Relaxed point defects in HfSe2BrI (C2)

Each is one defect in a periodic cell, named by the atoms that it adds and removes. Nearby atoms may have rearranged, and its site needn't be the most stable one. Unless it was free, the lattice is the bulk crystal's, which may come from another functional.

One interstitial Hf atom (Br10Hf11I10Se20, charge +4), loosely relaxed in r2SCAN+rVV10:
51
Lattice="-9.411 0 6.5979 -7.9926 6.2759 -7.1078 -7.9926 -6.2759 -7.1078" pbc="T T T"
Se -15.786 -0.147 -11.672
Hf -13.729 -1.636 -10.722
Se -11.661 -0.158 -9.773
Se -18.5 0.02 -9.551
I -12.627 3.573 -9.103
Br -12.73 -3.663 -9.034
Se -13.618 -0.148 -8.423
Se -20.387 0.029 -8.175
Hf -18.438 -1.66 -7.415
Hf -11.56 -1.687 -7.43
Hf -18.434 1.784 -7.415
Hf -11.413 2.042 -7.067
Hf -7.9 4.589 -6.906
Se -16.486 0.024 -6.654
Se -9.666 0.063 -6.643
Se -23.242 -0.15 -6.425
Br -17.231 -3.622 -5.949
Br -10.306 -3.489 -5.838
Br -13.736 2.601 -5.802
I -13.803 -2.607 -5.722
I -17.217 3.648 -5.578
Se -18.375 0.026 -5.279
Se -11.612 0.01 -5.323
Br -6.733 2.613 -5.301
I -6.841 -2.693 -5.229
I -10.318 3.755 -5.233
I -18.556 -2.529 -2.503
Se -13.968 -0.035 -2.516
Se -7.016 -0.076 -2.395
I -11.657 -2.631 -2.147
I -8.153 3.56 -2.108
I -15.072 3.665 -2.014
Br -15.138 -3.676 -1.927
Br -18.569 2.789 -1.896
Br -8.204 -3.627 -1.776
Br -11.641 2.657 -1.783
Se -8.939 -0.068 -1.054
Se -15.858 -0.025 -1.125
Hf -17.461 -4.236 -0.662
Se -1.803 0.062 -0.583
Hf -13.896 -1.789 -0.382
Hf -13.859 1.607 -0.388
Hf -6.988 -1.791 -0.245
Hf -7.016 1.606 -0.24
Se -11.94 -0.075 0.426
Se -5.018 -0.032 0.491
Br -12.678 -3.618 1.154
I -12.724 3.556 1.486
Se -13.864 -0.07 1.767
Se -6.904 -0.033 1.887
Se -9.269 0.015 4.694

One interstitial Hf atom (Br10Hf11I10Se20, charge -2), relaxed in r2SCAN+rVV10:
51
Lattice="-9.411 0 6.5979 -7.9926 6.2759 -7.1078 -7.9926 -6.2759 -7.1078" pbc="T T T"
Se -16.097 0.001 -12.393
Se -18.507 -0.019 -9.48
Se -11.583 -0.002 -9.426
I -12.749 3.578 -9.071
Br -12.734 -3.546 -8.829
Se -20.384 -0.001 -8.077
Se -13.464 -0.012 -8.04
Hf -18.406 -1.718 -7.357
Hf -11.515 -1.717 -7.269
Hf -18.404 1.731 -7.335
Hf -11.501 1.734 -7.297
Se -23.536 -0.032 -7.041
Se -16.449 -0.024 -6.585
Se -9.529 -0.006 -6.556
Br -10.269 -3.616 -5.865
Br -17.195 -3.56 -5.79
Br -13.703 2.635 -5.798
Br -6.815 2.787 -5.608
I -17.157 3.572 -5.562
I -10.304 3.678 -5.592
I -20.689 -2.646 -5.509
I -13.746 -2.631 -5.534
I -6.826 -2.754 -5.314
Se -18.332 0.001 -5.203
Se -11.402 -0.008 -5.148
I -18.635 -2.638 -2.52
Se -6.998 0.008 -2.383
Se -13.809 -0.005 -2.248
Br -18.706 2.621 -2.237
I -15.092 3.522 -2.213
I -8.186 3.634 -1.982
Br -15.107 -3.486 -1.923
I -11.609 -2.612 -1.944
Br -8.209 -3.649 -1.723
Br -11.655 2.656 -1.657
Se -2.355 0.046 -1.063
Se -15.778 -0.035 -0.999
Hf -17.456 -4.663 -0.851
Se -8.973 -0.015 -0.913
Hf -17.544 4.717 -0.909
Hf -6.959 -1.7 -0.209
Hf -6.958 1.615 -0.205
Hf -13.865 1.601 -0.08
Hf -13.775 -1.558 -0.022
Se -4.942 -0.016 0.487
Se -11.557 0.031 0.632
Br -12.618 -3.654 1.311
Se -6.915 0.002 1.965
Se -14.086 0.125 2.269
Hf -11.652 1.045 3.076
Se -9.23 0.117 3.916

One interstitial Hf atom (Br10Hf11I10Se20, charge +3, atomic moments summing to 0.7 μB), relaxed in r2SCAN+rVV10:
51
Lattice="-9.411 0 6.5979 -7.9926 6.2759 -7.1078 -7.9926 -6.2759 -7.1078" pbc="T T T"
Se -16.001 -0.098 -11.687
Hf -13.792 -1.446 -10.838
Se -11.584 -0.178 -9.741
Se -18.508 0.034 -9.594
Br -12.779 -3.591 -9.061
I -12.618 3.612 -9.097
Se -13.55 -0.098 -8.415
Se -20.434 0.025 -8.189
Hf -18.47 -1.647 -7.467
Hf -18.459 1.773 -7.45
Hf -11.514 -1.758 -7.399
Hf -11.431 1.952 -7.145
Hf -7.934 -4.459 -6.991
Hf -7.89 4.596 -6.886
Se -16.501 0.026 -6.704
Se -23.136 -0.117 -6.58
Se -9.653 0.015 -6.612
Br -17.234 -3.601 -5.984
Br -13.741 2.609 -5.854
Br -10.299 -3.549 -5.739
I -13.799 -2.621 -5.718
I -17.214 3.651 -5.613
Se -18.374 0.018 -5.312
Se -11.614 -0.015 -5.316
Br -6.713 2.654 -5.269
I -10.343 3.684 -5.284
I -6.806 -2.642 -5.171
Se -14.003 -0.044 -2.484
Se -7.019 -0.046 -2.425
I -18.523 -2.691 -2.334
I -11.668 -2.6 -2.143
I -8.152 3.624 -2.124
I -15.091 3.615 -2.043
Br -18.565 2.747 -1.9
Br -15.132 -3.68 -1.818
Br -8.205 -3.615 -1.799
Br -11.652 2.643 -1.809
Se -15.869 -0.022 -1.063
Se -8.944 -0.044 -1.089
Se -1.806 0.014 -0.597
Hf -13.858 1.627 -0.372
Hf -13.895 -1.774 -0.341
Hf -6.993 -1.77 -0.274
Hf -7.022 1.64 -0.281
Se -11.927 -0.048 0.43
Se -5.029 -0.011 0.462
Br -12.657 -3.603 1.175
I -12.723 3.588 1.483
Se -13.831 -0.035 1.796
Se -6.919 -0.017 1.851
Se -9.257 -0.003 4.716

One interstitial Hf atom (Br10Hf11I10Se20, charge +1, atomic moments summing to 0.7 μB), relaxed in r2SCAN+rVV10:
51
Lattice="-9.411 0 6.5979 -7.9926 6.2759 -7.1078 -7.9926 -6.2759 -7.1078" pbc="T T T"
Se -16.054 -0.121 -11.697
Hf -13.664 -1.192 -10.617
Se -11.296 -0.103 -9.809
Se -18.484 0.02 -9.532
Br -12.806 -3.557 -9.106
Se -13.813 -0.085 -8.198
Se -20.397 0.019 -8.109
Hf -11.563 -1.7 -7.499
Hf -11.611 1.67 -7.538
Hf -18.4 -1.63 -7.365
Hf -18.404 1.725 -7.369
Hf -7.939 -4.522 -6.921
Hf -7.941 4.515 -6.894
Se -16.403 0.009 -6.667
Se -9.666 -0.01 -6.671
Se -23.195 -0.085 -6.55
Br -13.759 2.605 -5.979
Br -17.207 -3.635 -5.921
Br -10.306 -3.554 -5.758
I -13.773 -2.676 -5.697
I -17.198 3.677 -5.597
I -10.363 3.494 -5.487
Se -11.63 -0.018 -5.399
Br -6.664 2.709 -5.256
I -6.834 -2.588 -5.187
Se -18.369 0.018 -5.218
Se -13.954 -0.024 -2.46
Se -7.079 -0.015 -2.437
I -18.514 -2.759 -2.312
I -11.665 -2.635 -2.097
I -4.667 -2.578 -2.076
I -8.185 3.615 -2.107
Br -18.574 2.72 -2.049
I -15.08 3.622 -2.039
Br -15.124 -3.677 -1.782
Br -8.233 -3.58 -1.808
Br -11.652 2.672 -1.755
Se -15.847 0.002 -1.077
Se -8.967 -0.029 -1.057
Se -1.82 -0.023 -0.602
Hf -13.887 -1.76 -0.327
Hf -6.99 -1.76 -0.302
Hf -13.851 1.667 -0.333
Hf -7.032 1.662 -0.28
Se -5.018 -0.002 0.406
Se -11.924 -0.031 0.464
Br -12.66 -3.582 1.204
I -12.708 3.625 1.498
Se -13.839 -0.015 1.809
Se -6.874 -0.029 1.837
Se -9.255 -0.021 4.738

One interstitial Hf atom (Br10Hf11I10Se20, charge -1, atomic moments summing to 0.7 μB), loosely relaxed in r2SCAN+rVV10:
51
Lattice="-9.411 0 6.5979 -7.9926 6.2759 -7.1078 -7.9926 -6.2759 -7.1078" pbc="T T T"
Se -16.119 -0.01 -12.424
Se -18.5 -0.021 -9.477
Se -11.584 0.002 -9.43
I -12.741 3.578 -9.07
Br -12.706 -3.567 -8.842
Se -20.379 0.008 -8.081
Se -13.471 -0.023 -8.052
Hf -18.408 -1.715 -7.35
Hf -11.517 -1.715 -7.274
Hf -18.391 1.728 -7.335
Hf -11.52 1.726 -7.294
Se -23.558 -0.045 -7.08
Se -16.447 -0.034 -6.572
Se -9.537 0.002 -6.55
Br -10.253 -3.607 -5.863
Br -17.221 -3.58 -5.773
Br -13.71 2.623 -5.797
Br -6.831 2.798 -5.636
I -17.162 3.576 -5.561
I -10.312 3.675 -5.593
I -20.702 -2.631 -5.509
I -13.743 -2.64 -5.541
I -6.831 -2.746 -5.308
Se -18.336 0.006 -5.199
Se -11.413 -0.014 -5.148
I -18.618 -2.613 -2.52
Se -7.007 0.001 -2.38
Se -13.801 -0.01 -2.242
Br -18.693 2.607 -2.237
I -15.092 3.526 -2.223
I -8.19 3.627 -1.974
Br -15.09 -3.468 -1.894
I -11.601 -2.607 -1.941
Br -8.203 -3.662 -1.722
Br -11.668 2.663 -1.656
Se -15.771 -0.042 -0.986
Se -2.332 0.057 -1.04
Se -8.966 -0.022 -0.916
Hf -17.557 4.648 -0.905
Hf -17.435 -4.599 -0.815
Hf -6.959 -1.714 -0.21
Hf -6.958 1.61 -0.206
Hf -13.877 1.631 -0.11
Hf -13.764 -1.589 -0.031
Se -4.949 -0.024 0.492
Se -11.559 0.037 0.623
Br -12.632 -3.652 1.307
Se -6.904 -0.005 1.962
Se -14.1 0.151 2.25
Hf -11.647 1.051 3.072
Se -9.197 0.155 3.96

One interstitial Se atom (Br10Hf10I10Se21, charge +2), loosely relaxed in r2SCAN+rVV10:
51
Lattice="-9.411 0 6.5979 -7.9926 6.2759 -7.1078 -7.9926 -6.2759 -7.1078" pbc="T T T"
Se -16.411 0.233 -11.948
Se -14.356 -0.86 -11.63
Se -18.408 -0.016 -9.5
Se -11.432 0.034 -9.301
I -12.627 3.661 -9.009
Br -12.69 -3.647 -8.764
Se -20.364 -0.036 -8.243
Se -13.346 0.034 -7.977
Hf -18.472 -1.852 -7.444
Hf -18.446 1.784 -7.426
Hf -11.482 -1.791 -7.231
Hf -11.432 1.809 -7.168
Hf -8.001 -4.543 -7.1
Se -23.193 0.152 -7.072
Hf -7.887 4.58 -6.911
Se -16.574 -0.048 -6.619
Se -9.547 -0.044 -6.441
Br -10.29 -3.607 -5.659
Br -6.865 2.294 -5.709
Br -13.704 2.665 -5.738
I -13.843 -2.581 -5.553
I -17.258 3.633 -5.593
I -6.822 -2.575 -5.351
Se -18.524 -0.045 -5.366
I -10.252 3.617 -5.298
Se -11.443 -0.028 -5.104
Se -13.854 -0.055 -2.627
I -18.586 -2.658 -2.348
Se -6.939 -0.024 -2.327
I -11.603 -2.669 -2.183
I -15.097 3.621 -2.2
Br -15.133 -3.715 -1.991
I -8.128 3.633 -2.014
Br -11.659 2.612 -1.883
Br -18.594 2.729 -1.945
Br -8.144 -3.66 -1.72
Se -15.827 -0.121 -1.391
Se -8.881 -0.042 -1.029
Se -1.916 -0.05 -0.725
Hf -13.896 -1.792 -0.487
Hf -13.953 1.647 -0.48
Hf -6.942 -1.764 -0.193
Hf -6.965 1.693 -0.2
Se -11.97 -0.033 0.321
Se -5.029 -0.001 0.638
Br -12.697 -3.616 1.106
Br -9.28 2.609 1.221
I -12.826 3.593 1.371
Se -13.898 -0.074 1.633
Se -6.974 -0.007 1.933
Se -9.421 -0.058 4.553

One interstitial Se atom (Br10Hf10I10Se21, charge +4), loosely relaxed in r2SCAN+rVV10:
51
Lattice="-9.411 0 6.5979 -7.9926 6.2759 -7.1078 -7.9926 -6.2759 -7.1078" pbc="T T T"
Se -16.284 0.033 -11.967
Se -14.019 -0.499 -11.577
Se -11.548 0.021 -9.363
Se -18.256 -0.031 -9.343
I -12.662 3.672 -9.01
Br -12.687 -3.681 -8.757
Se -20.2 -0.049 -8.145
Se -13.355 -0.016 -7.919
Hf -18.422 -2.09 -7.447
Hf -18.424 2.004 -7.427
Hf -11.489 -1.859 -7.216
Se -23.179 0.015 -7.241
Hf -11.487 1.824 -7.188
Hf -8.005 4.524 -7.101
Se -16.596 -0.064 -6.769
Se -9.582 -0.026 -6.571
Br -17.217 -3.686 -5.786
Br -13.741 2.606 -5.733
Br -10.26 -3.637 -5.647
Br -6.845 2.563 -5.623
I -13.835 -2.556 -5.507
Se -18.482 -0.068 -5.507
I -17.244 3.646 -5.491
I -10.314 3.657 -5.351
I -6.823 -2.685 -5.32
Se -11.379 -0.02 -5.114
Se -13.994 -0.044 -2.578
I -18.61 -2.651 -2.362
Se -6.964 -0.039 -2.278
I -15.116 3.609 -2.252
I -11.653 -2.634 -2.232
Br -15.175 -3.66 -2.029
Br -18.647 2.707 -2.035
I -8.126 3.526 -2.047
Br -11.692 2.563 -1.935
Br -8.179 -3.578 -1.734
Se -15.913 -0.077 -1.256
Se -8.877 -0.032 -0.938
Se -1.934 -0.002 -0.763
Hf -17.409 -4.524 -0.544
Hf -13.963 -1.793 -0.467
Hf -14.003 1.679 -0.433
Hf -6.924 1.674 -0.159
Hf -6.927 -1.753 -0.14
Se -12.044 -0.045 0.34
Se -4.997 -0.024 0.673
Br -12.7 -3.618 1.103
I -12.769 3.549 1.407
Se -13.962 -0.058 1.67
Se -6.926 -0.004 1.994
Se -9.447 -0.027 4.482

One interstitial Se atom (Br10Hf10I10Se21, charge -2), relaxed in r2SCAN+rVV10:
51
Lattice="-9.411 0 6.5979 -7.9926 6.2759 -7.1078 -7.9926 -6.2759 -7.1078" pbc="T T T"
Se -16.23 0.003 -11.774
Se -13.741 -0.003 -10.707
Se -18.435 -0.027 -9.607
Se -11.203 0.009 -9.626
I -12.634 3.695 -9.078
Br -12.726 -3.721 -8.859
Se -20.427 -0.044 -8.197
Se -13.69 -0.03 -8.014
Hf -11.575 -1.729 -7.468
Hf -18.434 -1.72 -7.431
Hf -18.434 1.621 -7.43
Hf -11.555 1.626 -7.446
Hf -7.893 -4.647 -6.871
Hf -7.886 4.549 -6.855
Se -23.187 -0.034 -6.842
Se -16.437 -0.049 -6.663
Se -9.618 -0.056 -6.581
Br -13.756 2.648 -5.859
Br -10.308 -3.531 -5.706
I -13.807 -2.682 -5.598
I -17.257 3.607 -5.619
Br -6.727 2.559 -5.467
I -10.33 3.492 -5.417
Se -11.566 -0.053 -5.295
Se -18.427 -0.034 -5.259
I -6.817 -2.573 -5.25
Se -13.927 -0.043 -2.536
Se -7.036 -0.039 -2.38
I -18.537 -2.792 -2.292
I -11.622 -2.663 -2.125
I -15.08 3.589 -2.141
Br -18.559 2.743 -2.005
I -8.178 3.571 -2.023
Br -15.115 -3.631 -1.874
Br -8.191 -3.626 -1.777
Br -11.648 2.602 -1.849
Se -15.829 -0.036 -1.173
Se -8.945 -0.051 -1.03
Se -1.852 -0.049 -0.596
Hf -13.887 -1.77 -0.39
Hf -13.872 1.683 -0.388
Hf -6.992 -1.775 -0.244
Hf -7.007 1.678 -0.242
Se -11.93 -0.05 0.382
Se -5.055 -0.04 0.554
Br -12.695 -3.631 1.136
Br -9.238 2.601 1.208
I -12.706 3.585 1.39
Se -13.827 -0.035 1.749
Se -6.968 -0.045 1.903
Se -9.344 -0.052 4.674

One interstitial Se atom (Br10Hf10I10Se21, charge -4), loosely relaxed in r2SCAN+rVV10:
51
Lattice="-9.411 0 6.5979 -7.9926 6.2759 -7.1078 -7.9926 -6.2759 -7.1078" pbc="T T T"
Se -16.139 0.001 -12.295
Se -11.427 0.048 -9.484
Se -18.315 0.008 -9.418
Br -12.723 -3.625 -8.822
Se -20.25 0.019 -8.109
Se -13.779 -0.002 -8.027
Hf -11.649 -1.631 -7.41
Hf -11.676 1.64 -7.409
Hf -18.255 -1.631 -7.204
Hf -18.231 1.642 -7.217
Se -23.595 0.016 -6.98
Se -16.129 0.001 -6.581
Se -9.652 0.024 -6.528
Br -17.18 -3.627 -5.789
Br -10.32 -3.51 -5.839
Br -13.767 2.702 -5.808
I -20.757 -2.553 -5.63
Br -6.831 2.795 -5.636
I -10.346 3.581 -5.576
I -17.199 3.688 -5.564
I -13.767 -2.654 -5.516
I -6.891 -2.7 -5.357
Se -11.574 0.01 -5.2
Se -18.5 0.049 -5.142
I -18.555 -2.526 -2.399
Se -13.763 0.006 -2.356
Se -6.981 0.03 -2.362
Br -18.635 2.666 -2.216
I -15.02 3.583 -2.189
I -11.558 -2.697 -1.956
I -4.714 -2.593 -1.965
I -8.145 3.607 -1.981
Br -15.074 -3.49 -1.909
Br -8.143 -3.567 -1.7
Br -11.595 2.77 -1.686
Se -15.725 0.022 -1.081
Se -8.959 0.016 -0.964
Hf -17.554 -4.589 -0.755
Se -2.25 0.023 -0.808
Hf -17.547 4.603 -0.781
Hf -13.795 -1.677 -0.177
Hf -6.95 -1.653 -0.195
Hf -13.787 1.711 -0.2
Hf -6.947 1.674 -0.184
Se -11.688 0.026 0.377
Se -4.932 0.008 0.566
Br -12.702 -3.608 1.273
Se -6.936 0.022 1.977
Se -14.18 0.066 1.985
Se -11.714 0.059 3.041
Se -9.171 0.072 4.185

One interstitial Se atom (Br10Hf10I10Se21, charge +1, atomic moments summing to 0.7 μB), loosely relaxed in r2SCAN+rVV10:
51
Lattice="-9.411 0 6.5979 -7.9926 6.2759 -7.1078 -7.9926 -6.2759 -7.1078" pbc="T T T"
Se -16.409 0.245 -11.936
Se -14.363 -0.869 -11.639
Se -18.43 -0.022 -9.538
Se -11.426 0.037 -9.323
I -12.625 3.66 -9.001
Br -12.69 -3.645 -8.759
Se -20.383 -0.034 -8.258
Se -13.358 0.033 -8.012
Hf -18.48 -1.805 -7.444
Hf -18.448 1.736 -7.432
Hf -11.486 -1.757 -7.232
Hf -11.429 1.777 -7.173
Hf -7.995 -4.551 -7.088
Se -23.195 0.166 -7.069
Hf -7.888 4.587 -6.897
Se -16.56 -0.05 -6.612
Se -9.547 -0.047 -6.415
Br -17.275 -3.657 -5.898
Br -10.291 -3.603 -5.664
Br -6.858 2.284 -5.698
Br -13.709 2.662 -5.748
I -13.831 -2.599 -5.551
I -17.261 3.62 -5.603
I -6.814 -2.565 -5.356
Se -18.508 -0.041 -5.333
I -10.254 3.614 -5.303
Se -11.46 -0.025 -5.086
Se -13.843 -0.049 -2.639
I -18.587 -2.667 -2.335
Se -6.947 -0.026 -2.336
I -11.594 -2.669 -2.172
I -15.103 3.614 -2.184
Br -15.136 -3.698 -1.994
I -8.135 3.629 -2.014
Br -11.661 2.626 -1.875
Br -18.589 2.726 -1.939
Br -8.144 -3.661 -1.724
Se -15.815 -0.117 -1.392
Se -8.889 -0.037 -1.031
Se -1.916 -0.052 -0.728
Hf -13.886 -1.781 -0.485
Hf -13.943 1.632 -0.48
Hf -6.951 -1.759 -0.196
Hf -6.966 1.689 -0.205
Se -11.955 -0.037 0.321
Se -5.033 -0.008 0.635
Br -12.701 -3.621 1.102
I -12.833 3.596 1.369
Se -13.88 -0.074 1.646
Se -6.977 -0.009 1.936
Se -9.416 -0.059 4.557

One interstitial Se atom (Br10Hf10I10Se21, charge -1, atomic moments summing to 0.6 μB), loosely relaxed in r2SCAN+rVV10:
51
Lattice="-9.411 0 6.5979 -7.9926 6.2759 -7.1078 -7.9926 -6.2759 -7.1078" pbc="T T T"
Se -16.196 0.002 -11.855
Se -13.742 -0.002 -10.729
Se -18.437 -0.027 -9.585
Se -11.261 -0.005 -9.561
I -12.631 3.67 -9.067
Br -12.716 -3.697 -8.842
Se -20.403 -0.039 -8.192
Se -13.604 -0.031 -8.022
Hf -11.54 -1.76 -7.396
Hf -18.433 -1.744 -7.428
Hf -18.433 1.655 -7.428
Hf -11.524 1.661 -7.375
Hf -7.928 -4.616 -6.943
Hf -7.921 4.52 -6.922
Se -23.257 -0.034 -6.836
Se -16.46 -0.041 -6.665
Se -9.598 -0.055 -6.549
Br -17.228 -3.671 -5.899
Br -13.752 2.633 -5.847
Br -10.288 -3.565 -5.695
I -13.807 -2.666 -5.585
I -17.249 3.606 -5.616
Br -6.741 2.581 -5.482
I -10.328 3.519 -5.415
I -6.822 -2.605 -5.258
Se -18.424 -0.031 -5.273
Se -11.54 -0.053 -5.249
Se -13.934 -0.042 -2.53
Se -7.022 -0.037 -2.379
I -18.544 -2.758 -2.305
I -11.627 -2.664 -2.126
I -15.085 3.605 -2.149
Br -18.579 2.711 -2.02
I -8.177 3.576 -2.026
Br -15.122 -3.643 -1.886
Br -8.189 -3.637 -1.773
Br -11.651 2.605 -1.844
Se -15.837 -0.037 -1.169
Se -8.932 -0.048 -1.031
Se -1.871 -0.049 -0.645
Hf -13.896 -1.772 -0.387
Hf -13.883 1.682 -0.384
Hf -6.983 -1.774 -0.244
Hf -6.995 1.678 -0.241
Se -11.943 -0.048 0.389
Se -5.045 -0.041 0.55
Br -12.69 -3.64 1.139
I -12.704 3.584 1.398
Se -13.844 -0.036 1.751
Se -6.956 -0.043 1.901
Se -9.357 -0.053 4.63

One interstitial I atom (Br10Hf10I11Se20, charge +1), loosely relaxed in r2SCAN+rVV10:
51
Lattice="-9.411 0 6.5979 -7.9926 6.2759 -7.1078 -7.9926 -6.2759 -7.1078" pbc="T T T"
Se -15.895 0.009 -11.857
Se -18.446 0.009 -9.708
Se -11.394 0.005 -9.39
I -12.572 3.721 -9.004
Br -12.637 -3.682 -8.742
Se -20.357 0.005 -8.354
Se -13.354 -0.006 -8.106
Hf -18.418 -1.726 -7.585
Hf -18.404 1.707 -7.551
Hf -11.459 -1.735 -7.239
Hf -11.445 1.716 -7.24
Hf -8.008 -4.449 -6.872
Hf -7.992 4.427 -6.869
Se -16.484 -0.029 -6.791
Se -23.504 -0.014 -6.734
Se -9.517 -0.012 -6.425
Br -17.103 -3.408 -5.987
Br -13.682 2.613 -5.814
Br -10.237 -3.55 -5.567
I -13.761 -2.589 -5.554
I -17.085 3.353 -5.644
Br -6.738 2.55 -5.496
Se -18.385 -0.036 -5.425
I -10.292 3.578 -5.321
I -6.762 -2.546 -5.229
Se -11.448 -0.005 -5.111
Se -13.936 -0.003 -2.615
I -18.556 -2.693 -2.267
Se -6.989 -0.025 -2.326
I -11.647 -2.644 -2.219
I -15.138 3.71 -2.195
I -8.089 3.606 -2.104
Br -18.584 2.723 -1.988
Br -11.698 2.669 -1.983
Br -15.174 -3.692 -1.908
Br -8.153 -3.578 -1.838
Se -15.901 -0.018 -1.352
Se -8.899 -0.014 -0.978
Hf -13.957 -1.795 -0.537
Se -1.857 -0.023 -0.482
Hf -13.964 1.763 -0.534
Hf -6.94 -1.762 -0.201
Hf -6.946 1.736 -0.222
Se -11.99 0.013 0.124
Se -5.063 -0.017 0.681
Br -12.656 -3.579 1.042
I -12.715 3.624 1.29
Se -13.908 -0.027 1.497
Se -7.056 0.027 1.928
I -10.593 0.146 2.526
Se -9.343 0.022 4.794

One interstitial I atom (Br10Hf10I11Se20, charge +3), loosely relaxed in r2SCAN+rVV10:
51
Lattice="-9.411 0 6.5979 -7.9926 6.2759 -7.1078 -7.9926 -6.2759 -7.1078" pbc="T T T"
Se -16.089 -0.052 -12.417
I -13.433 0.035 -11.085
Se -18.487 -0.047 -9.53
Se -11.501 -0.019 -9.218
I -12.658 3.635 -8.969
Br -16.158 2.596 -8.831
Br -12.709 -3.657 -8.712
Se -20.374 -0.047 -8.153
Se -13.375 -0.052 -7.773
Hf -18.415 -1.795 -7.399
Hf -18.43 1.703 -7.397
Se -23.538 -0.035 -7.186
Hf -11.543 -1.916 -7.08
Hf -11.552 1.814 -7.08
Se -16.5 -0.039 -6.598
Se -9.651 -0.048 -6.554
Br -17.207 -3.666 -5.865
Br -13.748 2.656 -5.702
Br -10.224 -3.666 -5.607
Br -6.745 2.643 -5.556
I -17.284 3.648 -5.604
I -13.792 -2.698 -5.438
I -6.819 -2.64 -5.286
Se -18.412 -0.031 -5.26
I -10.267 3.602 -5.338
Se -11.383 -0.056 -5.001
Se -13.903 -0.049 -2.545
I -18.672 -2.639 -2.415
Se -6.983 -0.029 -2.334
I -15.12 3.503 -2.277
I -11.603 -2.669 -2.102
Br -18.703 2.567 -2.143
Br -15.204 -3.537 -2.009
I -8.118 3.658 -2.004
Br -11.644 2.622 -1.849
Se -15.822 -0.034 -1.211
Se -8.919 -0.034 -1.023
Se -1.851 -0.06 -0.831
Hf -17.438 -4.301 -0.603
Hf -17.431 4.207 -0.624
Hf -13.874 -1.752 -0.406
Hf -13.859 1.656 -0.42
Hf -7.008 -1.762 -0.195
Hf -6.994 1.678 -0.193
Se -11.948 -0.052 0.411
Se -5.056 -0.047 0.618
Br -12.683 -3.622 1.134
I -12.671 3.532 1.396
Se -13.878 -0.03 1.741
Se -6.977 -0.034 1.941
Se -9.295 -0.039 4.574

One interstitial I atom (Br10Hf10I11Se20, charge -1), relaxed in r2SCAN+rVV10:
51
Lattice="-9.411 0 6.5979 -7.9926 6.2759 -7.1078 -7.9926 -6.2759 -7.1078" pbc="T T T"
Se -16.082 -0.043 -12.43
I -13.715 0.151 -10.725
Se -18.365 -0.037 -9.549
Se -11.372 -0.043 -9.004
I -12.631 3.545 -8.887
Br -16.139 2.608 -8.807
Br -12.67 -3.597 -8.626
Se -20.358 -0.048 -8.293
Se -13.335 -0.054 -7.566
Hf -18.434 -1.773 -7.421
Hf -18.43 1.671 -7.42
Se -23.532 -0.063 -7.271
Hf -11.395 -1.746 -6.979
Hf -11.409 1.641 -6.984
Se -16.508 -0.052 -6.547
Se -9.428 -0.05 -6.13
Br -17.232 -3.657 -5.873
Br -10.236 -3.783 -5.662
Br -6.798 2.673 -5.702
Br -13.727 2.667 -5.645
I -17.296 3.612 -5.627
I -13.767 -2.701 -5.396
I -6.835 -2.724 -5.444
I -10.275 3.727 -5.397
Se -18.502 -0.038 -5.291
Se -11.317 -0.016 -4.771
Se -13.896 -0.03 -2.598
I -18.603 -2.552 -2.334
Se -6.89 -0.042 -2.302
I -15.112 3.57 -2.335
Br -15.148 -3.612 -2.092
I -11.579 -2.664 -2.108
Br -18.637 2.492 -2.067
I -8.111 3.609 -1.978
Br -11.644 2.616 -1.858
Se -15.852 -0.042 -1.314
Se -2.044 -0.045 -1.092
Se -8.844 -0.04 -1.013
Hf -17.462 -4.636 -0.745
Hf -17.483 4.527 -0.748
Hf -13.945 -1.785 -0.472
Hf -13.951 1.693 -0.461
Hf -6.938 -1.783 -0.159
Hf -6.93 1.696 -0.164
Se -12.036 -0.047 0.384
Se -5.029 -0.046 0.679
Br -12.726 -3.658 1.071
I -12.769 3.608 1.35
Se -13.991 -0.046 1.672
Se -6.98 -0.028 1.97
Se -9.561 -0.024 4.154

One interstitial I atom (Br10Hf10I11Se20, charge -3), loosely relaxed in r2SCAN+rVV10:
51
Lattice="-9.411 0 6.5979 -7.9926 6.2759 -7.1078 -7.9926 -6.2759 -7.1078" pbc="T T T"
Se -16.361 -0.044 -12.091
I -13.808 0.018 -11.074
Se -11.317 0 -9.509
Se -18.292 -0.035 -9.446
I -12.672 3.608 -9.055
Br -12.708 -3.677 -8.788
Br -16.11 2.633 -8.749
Se -20.274 -0.05 -8.183
Se -13.687 -0.056 -7.698
Se -23.492 -0.003 -7.621
Hf -18.32 -1.731 -7.281
Hf -11.634 -1.694 -7.336
Hf -18.323 1.634 -7.287
Hf -11.645 1.572 -7.322
Hf -8.255 -4.678 -7.15
Hf -8.176 4.547 -7.194
Se -9.626 -0.056 -6.564
Se -16.324 -0.046 -6.451
Br -17.206 -3.719 -5.802
Br -10.369 -3.523 -5.716
Br -13.753 2.658 -5.737
Br -6.783 2.71 -5.627
I -17.27 3.696 -5.563
I -13.781 -2.707 -5.46
I -6.886 -2.7 -5.391
I -10.341 3.449 -5.44
Se -18.484 -0.019 -5.17
Se -11.422 -0.063 -5.079
Se -13.848 -0.043 -2.51
I -18.607 -2.684 -2.368
Se -6.914 -0.036 -2.304
I -15.082 3.402 -2.324
Br -15.079 -3.412 -2.065
Br -18.645 2.64 -2.126
I -11.523 -2.663 -2.021
I -8.117 3.567 -1.916
Br -11.599 2.628 -1.76
Se -15.812 -0.038 -1.232
Se -8.832 -0.043 -0.966
Se -2.211 -0.066 -0.707
Hf -13.908 -1.781 -0.393
Hf -13.908 1.702 -0.394
Hf -6.865 -1.737 -0.143
Hf -6.861 1.637 -0.133
Se -12.007 -0.039 0.487
Se -4.822 -0.051 0.636
Br -12.715 -3.653 1.149
I -12.722 3.598 1.4
Se -13.976 -0.027 1.757
Se -6.891 -0.047 1.958
Se -8.859 0.022 4.56
